Relaxed surfaces of La3Ge2 (R-3)

Miller indices refer to the conventional cell with roughly a = 9.1 Å, c = 18.4 Å. A slab's termination, or an adsorbate's site, needn't be the most stable one. Unless it was free, the lattice is the bulk crystal's, which may come from another functional.

A (0001) slab (12 Ge and 18 La atoms), relaxed in PBEsol with the first 14 atoms held:
30
Lattice="9.0952 0 0 -4.5476 7.8767 0 0 0 26.4212" pbc="T T F"
La 0 0 11.491
Ge -1.081 2.826 12.203
Ge 2.64 5.528 12.203
Ge -1.56 7.4 12.203
La 5.792 0.525 12.52
La 2.107 2.598 12.52
La 5.744 4.753 12.52
La 0 5.251 13.902
La 2.441 0.028 15.284
La 7.851 2.1 15.284
La 3.351 5.749 15.284
Ge 1.56 3.103 15.601
Ge -2.64 4.975 15.601
Ge 1.081 7.676 15.601
La 0 0 7.854
Ge 1.036 2.364 9.346
Ge -3.019 5.798 9.346
Ge 1.983 7.592 9.346
La 3.419 0.465 9.376
La 6.983 2.728 9.376
La 3.241 4.683 9.376
La 0 5.251 10.295
La 4.548 2.626 16.63
La 0 5.251 17.617
Ge 3.313 0.082 18.314
Ge 7.368 2.828 18.314
Ge 2.963 4.967 18.314
La 6.421 0.012 18.519
La 1.348 2.31 18.519
La 5.874 5.555 18.519

A (0001) slab (24 Ge and 36 La atoms), relaxed in PBEsol:
60
Lattice="9.0952 0 0 0 15.7534 0 0 0 27.8033" pbc="T T F"
La 0.07 15.745 7.787
Ge 1.138 2.376 9.257
La 3.196 4.909 9.296
La 7.708 8.263 9.291
La 2.544 10.499 9.302
Ge 1.6 13.645 9.292
Ge 6.581 15.48 9.289
La 3.463 0.452 9.43
La 7.106 2.709 9.398
La 7.832 12.607 9.427
Ge 6.099 5.616 9.464
Ge 1.681 7.628 9.458
Ge 5.632 10.425 9.506
La 9.037 5.206 10.229
La 4.599 13.189 10.212
La 4.481 7.867 11.133
La 0.062 0.015 11.408
Ge 2.621 5.547 12.223
Ge 7.453 7.39 12.208
Ge 3.478 10.652 12.21
Ge 7.999 2.811 12.256
Ge 7.277 13.408 12.262
Ge 3.017 15.332 12.272
La 5.875 0.479 12.506
La 2.056 2.613 12.465
La 5.667 4.728 12.493
La 1.19 8.401 12.487
La 6.662 10.458 12.523
La 1.295 12.675 12.488
La 9.058 5.274 13.915
La 4.585 13.105 13.889
La 2.492 0.012 15.339
La 7.768 2.147 15.297
La 3.252 5.704 15.315
La 6.981 7.921 15.281
La 3.357 9.978 15.316
La 7.975 13.651 15.31
Ge 1.531 3.047 15.531
Ge 6.366 4.971 15.541
Ge 5.644 15.568 15.548
Ge 1.069 7.727 15.594
Ge 6.19 10.989 15.595
Ge 1.926 12.832 15.581
La 4.486 2.611 16.396
La 0.067 10.512 16.67
La 9.044 5.19 17.591
La 4.606 13.173 17.574
Ge 8.011 7.954 18.297
Ge 2.867 10.751 18.345
Ge 7.543 12.763 18.339
La 1.084 2.174 18.374
La 5.811 5.772 18.376
La 6.537 15.67 18.406
Ge 3.41 0.25 18.547
Ge 7.062 2.899 18.514
Ge 2.948 4.734 18.511
La 2.004 7.88 18.501
La 5.934 10.116 18.512
La 1.352 13.47 18.507
La 4.477 2.633 20.017

A (10-11) slab (12 Ge and 18 La atoms), relaxed in PBEsol:
30
Lattice="8.035 0 0 -2.8873 7.4983 0 0 0 28.8392" pbc="T T F"
La 3.829 0.372 7.962
Ge 5.953 2.331 8.032
La 3.806 4.362 8.592
La 7.807 0.295 9.374
Ge 2.243 2.123 9.72
La -0.215 4.14 9.665
Ge 2.046 6.379 10.241
La 5.147 1.962 11.01
Ge 5.264 5.117 11.142
La -0.534 7.253 11.867
Ge 0.03 1.911 12.071
La 2.337 3.966 12.283
La 3.622 6.987 13.077
Ge 3.978 1.451 13.771
La 6.217 3.898 13.763
La 1.191 2.049 15.077
Ge 3.43 4.496 15.068
La 0.898 6.458 15.762
La 5.071 1.981 16.556
Ge -0.657 4.036 16.769
La 5.055 6.192 16.973
Ge 2.144 0.829 17.698
La 2.261 3.984 17.829
Ge 2.475 7.065 18.598
Ge 5.165 3.823 19.12
La -0.412 1.807 19.174
La -0.399 5.651 19.465
La 3.602 1.584 20.247
Ge 1.455 3.616 20.807
La 3.579 5.575 20.877

A (11-26) slab (30 Ge and 45 La atoms), relaxed in PBEsol:
75
Lattice="12.1361 0 0 5.3198 14.2024 0 0 0 26.7988" pbc="T T F"
La 8.438 13.241 8.01
La 6.89 3.344 8.118
La 5.295 10.777 8.071
Ge 10.56 10.979 8.089
Ge 4.276 1.877 8.347
La 10.469 7.907 8.332
La 7.315 7.035 8.377
Ge 9.476 4.931 8.482
La 10.392 2.071 8.615
La 3.288 4.669 8.594
Ge 13.35 7.31 8.557
Ge 5.464 13.698 8.587
Ge 8.163 10.097 8.792
La 11.659 13.809 8.86
La 13.446 10.309 8.976
Ge 5.808 5.349 10.255
La 1.672 1.463 10.445
Ge 8.025 1.554 10.409
La 3.494 7.495 10.423
La 11.973 5.208 10.452
Ge 4.101 10.47 10.727
Ge 12.398 8.258 10.931
La 15.5 13.375 10.898
La 6.817 12.091 11.009
Ge 9.483 13.646 10.996
La 10.261 10.691 11.106
La 5.052 2.402 11.32
La 6.604 8.468 11.349
La 8.459 4.606 11.387
Ge 2.553 4.328 11.468
La 12.043 13.915 12.836
Ge 0.388 0.039 12.903
La 10.121 2.005 12.854
La 13.909 10.14 12.856
Ge 8.049 10.252 13.224
Ge 10.906 4.954 13.369
La 4.898 5.232 13.394
La 13.633 6.543 13.399
La 10.231 7.853 13.405
Ge 4.223 8.131 13.43
Ge 7.081 2.834 13.574
La 1.22 2.946 13.943
La 5.008 11.08 13.945
Ge 14.741 13.047 13.896
La 8.406 13.373 13.962
Ge 12.577 8.758 15.331
La 6.671 8.48 15.412
La 8.525 4.618 15.45
La 10.077 10.683 15.479
La 4.868 2.394 15.692
La 8.312 0.995 15.789
Ge 10.966 13.642 15.803
Ge 2.731 4.827 15.868
La 17.085 13.913 15.901
Ge 11.028 2.616 16.072
La 3.156 7.877 16.347
La 11.635 5.591 16.376
Ge 7.104 11.531 16.39
La 13.457 11.623 16.354
Ge 9.322 7.737 16.544
La 1.683 2.776 17.822
La 8.79 13.479 17.938
Ge 6.966 2.988 18.007
Ge 13.915 5.775 18.242
La 11.841 8.416 18.204
La 4.737 11.014 18.184
Ge 14.985 13.59 18.211
Ge 5.653 8.155 18.317
La 7.815 6.051 18.422
La 4.66 5.179 18.467
Ge 10.853 11.208 18.452
Ge 4.569 2.107 18.71
La 9.834 2.308 18.728
La 8.239 9.741 18.68
La 12.011 14.047 18.789
